Relaxed structures: Fm-3m ThO2(111) on P-3m1 MgAl2C2(0001)

3 cells of ThO2(111) on 4 of MgAl2C2(0001), with [11-2] along [11-20]; the film is strained by −1.7% and −1.7% in the plane and +1.9% along its normal. The learned potential PET-MAD placed the film on the substrate, for up to three pairs of terminations. DFT then relaxed up to 6 Å on each side of the interface, with the rest of the substrate held and the rest of the film rigid, and the same atoms of each slab alone.

The interface (32 Al, 32 C, 16 Mg, 36 O and 18 Th atoms), relaxed in r2SCAN+rVV10:
134
Lattice="6.7324 0 0 -3.3662 5.8304 0 0 0 56" pbc="T T F"
Al 1.682 0.975 7.249
Al 5.049 0.975 7.249
Al -0.001 3.891 7.249
Al 3.366 3.891 7.249
C 0 1.946 7.681
C 3.366 1.946 7.681
C -1.683 4.861 7.681
C 1.683 4.861 7.681
Mg 0.001 0.004 9.266
Mg 3.367 0.004 9.266
Mg -1.682 2.919 9.266
Mg 1.684 2.919 9.266
C 1.684 0.973 10.822
C 5.05 0.973 10.822
C 0.001 3.888 10.822
C 3.367 3.888 10.822
Al -0.001 1.945 11.283
Al 3.366 1.945 11.283
Al -1.684 4.86 11.283
Al 1.683 4.86 11.283
Al 1.683 0.972 13.015
Al 5.049 0.972 13.015
Al 0 3.887 13.015
Al 3.366 3.887 13.015
C 0 1.944 13.479
C 3.366 1.944 13.479
C -1.683 4.859 13.479
C 1.683 4.859 13.479
Mg 0 0 15.033
Mg 3.366 0 15.033
Mg -1.683 2.915 15.033
Mg 1.683 2.915 15.033
C 1.683 0.972 16.587
C 5.049 0.972 16.587
C 0 3.887 16.587
C 3.366 3.887 16.587
Al 0 1.944 17.051
Al 3.366 1.944 17.051
Al -1.683 4.859 17.051
Al 1.683 4.859 17.051
Al 1.683 0.972 18.775
Al 5.049 0.972 18.775
Al 0 3.887 18.775
Al 3.366 3.887 18.775
C 0 1.944 19.24
C 3.366 1.944 19.24
C -1.683 4.859 19.24
C 1.683 4.859 19.24
Mg 0 0 20.793
Mg 3.366 0 20.793
Mg -1.683 2.915 20.793
Mg 1.683 2.915 20.793
C 1.683 0.972 22.347
C 5.049 0.972 22.347
C 0 3.887 22.347
C 3.366 3.887 22.347
Al 0 1.944 22.811
Al 3.366 1.944 22.811
Al -1.683 4.859 22.811
Al 1.683 4.859 22.811
Al 1.676 0.967 24.519
Al 5.05 0.971 24.524
Al 0.005 3.903 24.572
Al 3.367 3.876 24.572
C 0.003 1.941 25.017
C 3.36 1.932 25.001
C -1.682 4.869 25.006
C 1.685 4.867 24.994
Mg 3.331 5.807 26.514
Mg 3.357 0.197 26.559
Mg -1.616 2.827 26.614
Mg 1.66 2.799 26.621
C 3.36 3.974 27.981
C 5.003 0.947 28.104
C 1.809 0.967 28.299
C -0.028 3.697 28.287
Al 1.61 4.829 28.387
Al -1.646 4.844 28.467
Al 3.433 2.108 28.736
Al 0.011 1.709 28.772
O 3.432 2.694 30.584
O -0.055 1.214 30.673
O -0.053 4.992 31.104
Th 2.181 1.049 31.556
Th -1.15 3.037 31.601
Th 2.149 4.998 31.6
O 1.166 3.008 32.415
O -2.424 4.928 32.37
O 4.539 1.091 32.479
O 2.197 1.036 34.004
O -1.142 3.058 34.005
O 2.184 4.955 34.024
Th 1.086 3.016 34.847
Th 4.445 1.068 34.85
Th -2.29 4.961 34.852
O -0.044 1.075 35.677
O 3.326 3.012 35.675
O -0.043 4.959 35.693
O 4.446 1.071 37.299
O 1.079 3.015 37.299
O -2.287 4.959 37.299
Th -0.042 1.072 38.134
Th 3.324 3.016 38.134
Th -0.042 4.959 38.134
O 2.202 1.072 38.967
O -1.165 3.016 38.967
O 2.202 4.959 38.967
O -0.043 1.071 40.588
O 3.324 3.015 40.588
O -0.043 4.959 40.588
Th 2.202 1.072 41.423
Th -1.164 3.016 41.423
Th 2.202 4.959 41.423
O 4.446 1.072 42.256
O 1.08 3.016 42.256
O -2.287 4.959 42.256
O 2.201 1.071 43.877
O -1.165 3.015 43.877
O 2.201 4.959 43.877
Th 4.446 1.072 44.724
Th 1.079 3.015 44.724
Th -2.287 4.959 44.724
O -0.042 1.071 45.566
O 3.324 3.015 45.566
O -0.042 4.958 45.566
O 4.446 1.072 47.083
O 1.08 3.016 47.083
O -2.286 4.959 47.083
Th -0.042 1.071 47.949
Th 3.324 3.014 47.949
Th -0.042 4.957 47.949
O 2.2 1.072 48.724
O -1.166 3.016 48.724
O 2.2 4.959 48.724

The strained slab of Fm-3m ThO2(111) alone (36 O and 18 Th atoms), relaxed in r2SCAN+rVV10:
54
Lattice="6.7324 0 0 -3.3662 5.8304 0 0 0 32" pbc="T T F"
O -0.048 1.073 7.025
O 3.318 3.016 7.025
O -0.048 4.96 7.025
Th 2.196 1.073 7.821
Th -1.17 3.016 7.821
Th 2.196 4.96 7.821
O 4.44 1.073 8.665
O 1.074 3.016 8.665
O -2.292 4.96 8.665
O 2.196 1.072 10.228
O -1.17 3.015 10.228
O 2.196 4.959 10.228
Th 4.44 1.072 11.071
Th 1.074 3.015 11.071
Th -2.292 4.959 11.071
O -0.048 1.071 11.905
O 3.318 3.015 11.905
O -0.048 4.959 11.905
O 4.44 1.069 13.522
O 1.074 3.013 13.522
O -2.292 4.957 13.522
Th -0.047 1.07 14.357
Th 3.319 3.014 14.357
Th -0.047 4.957 14.357
O 2.196 1.07 15.191
O -1.17 3.014 15.191
O 2.196 4.957 15.191
O -0.048 1.069 16.811
O 3.318 3.013 16.811
O -0.048 4.957 16.811
Th 2.197 1.07 17.646
Th -1.169 3.014 17.646
Th 2.197 4.957 17.646
O 4.44 1.07 18.48
O 1.074 3.014 18.48
O -2.292 4.957 18.48
O 2.196 1.069 20.1
O -1.17 3.013 20.1
O 2.196 4.957 20.1
Th 4.44 1.07 20.948
Th 1.074 3.013 20.948
Th -2.292 4.957 20.948
O -0.047 1.069 21.79
O 3.319 3.013 21.79
O -0.047 4.956 21.79
O 4.441 1.07 23.306
O 1.074 3.014 23.306
O -2.292 4.957 23.306
Th -0.048 1.069 24.172
Th 3.319 3.012 24.172
Th -0.048 4.955 24.172
O 2.195 1.07 24.947
O -1.171 3.014 24.947
O 2.195 4.957 24.947
